Relaxed point defects in SbAs5Zn6Li6O24 (P1)

Each is one defect in a periodic cell, named by the atoms that it adds and removes. Nearby atoms may have rearranged, and its site needn't be the most stable one. Unless it was free, the lattice is the bulk crystal's, which may come from another functional.

One O vacancy (As10Li12O47Sb2Zn12), relaxed in r2SCAN:
83
Lattice="-6.0596 3.6747 -7.4437 5.3666 -4.6641 -7.4639 4.6632 -17.6772 -14.9402" pbc="T T T"
O 2.361 -17.195 -27.084
Zn 2.911 -17.334 -25.247
O 3.545 -15.655 -24.407
Li 5.677 -18.359 -23.861
As 4.009 -15.765 -22.775
O 5.288 -16.878 -22.676
O 1.302 -13.728 -22.579
O 4.556 -14.289 -22.174
O 0.565 -11.13 -22.082
O 2.722 -16.338 -21.85
As 1.827 -12.251 -21.94
Li 1.054 -15.412 -21.609
Zn 0.279 -9.637 -20.868
Sb 8.593 -19.304 -20.661
O 6.991 -18.362 -20.46
Li 5.189 -14.078 -20.307
O 2.217 -12.401 -20.294
O 0.669 -15.013 -19.739
O 4.244 -17.696 -19.483
O 1.592 -9.346 -19.41
O 3.847 -14.966 -19.229
Zn 2.186 -13.984 -19.092
Li 2.463 -10.968 -19.066
As 3.984 -16.429 -18.398
As 1.299 -8.063 -18.328
O 8.154 -16.674 -18.076
Li -1.629 -9.396 -18.134
O 3.479 -10.93 -17.484
O -0.167 -8.345 -17.532
O 5.222 -16.337 -17.256
O 2.067 -13.23 -17.264
O 2.543 -7.958 -17.197
O -0.629 -4.875 -17.244
Zn 6.764 -17.528 -17.008
O 4.82 -13.213 -16.72
As 3.371 -12.373 -16.584
Li 5.155 -14.926 -15.921
Li 2.404 -6.603 -15.773
Zn -0.505 -7.934 -15.663
O -2.214 -6.971 -15.323
O 0.378 -3.472 -15.051
O 3.522 -15.212 -14.957
O 3.084 -11.975 -14.964
O 0.799 -6.838 -14.83
O 6.137 -11.626 -14.375
Li 4.427 -10.758 -14.119
Zn -1.221 -3.776 -13.958
Zn 1.362 -12.033 -13.946
Sb 0.239 -6.035 -13.18
Li -2.813 -1.221 -12.814
O 1.359 -10.626 -12.601
O -1.311 -2.451 -12.559
O 4.67 -13.667 -12.5
O 1.909 -5.397 -12.493
O 4.054 -10.29 -12.276
O 0.098 -7.652 -12.149
O -4.217 -1.964 -11.734
Zn 5.559 -9.249 -11.643
As 2.6 -10.552 -11.451
As -0.059 -2.303 -11.416
Li 1.803 -4.804 -10.716
O 0.104 -3.787 -10.618
Zn 0.903 -7.893 -10.45
O 2.318 -9.286 -10.364
O -0.339 -1.044 -10.327
O 3.21 -3.664 -10.125
O 1.659 -6.337 -9.464
Zn -1.302 -4.505 -9.46
O -3.269 -0.25 -9.229
As -4.678 0.668 -9.171
Li 3.67 -9.016 -8.963
Zn 2.855 -3.318 -8.266
O 1.178 -2.368 -7.958
As 2.086 -6.455 -7.836
O 3.299 -7.642 -7.644
O -0.677 -4.41 -7.62
O 2.702 -4.996 -7.253
O -1.359 -1.781 -7.189
As -0.123 -2.919 -7.027
Zn -1.817 -0.367 -5.918
O 0.34 -3.058 -5.406
Li 0.911 -1.42 -4.485
O 1.607 -1.624 -2.685
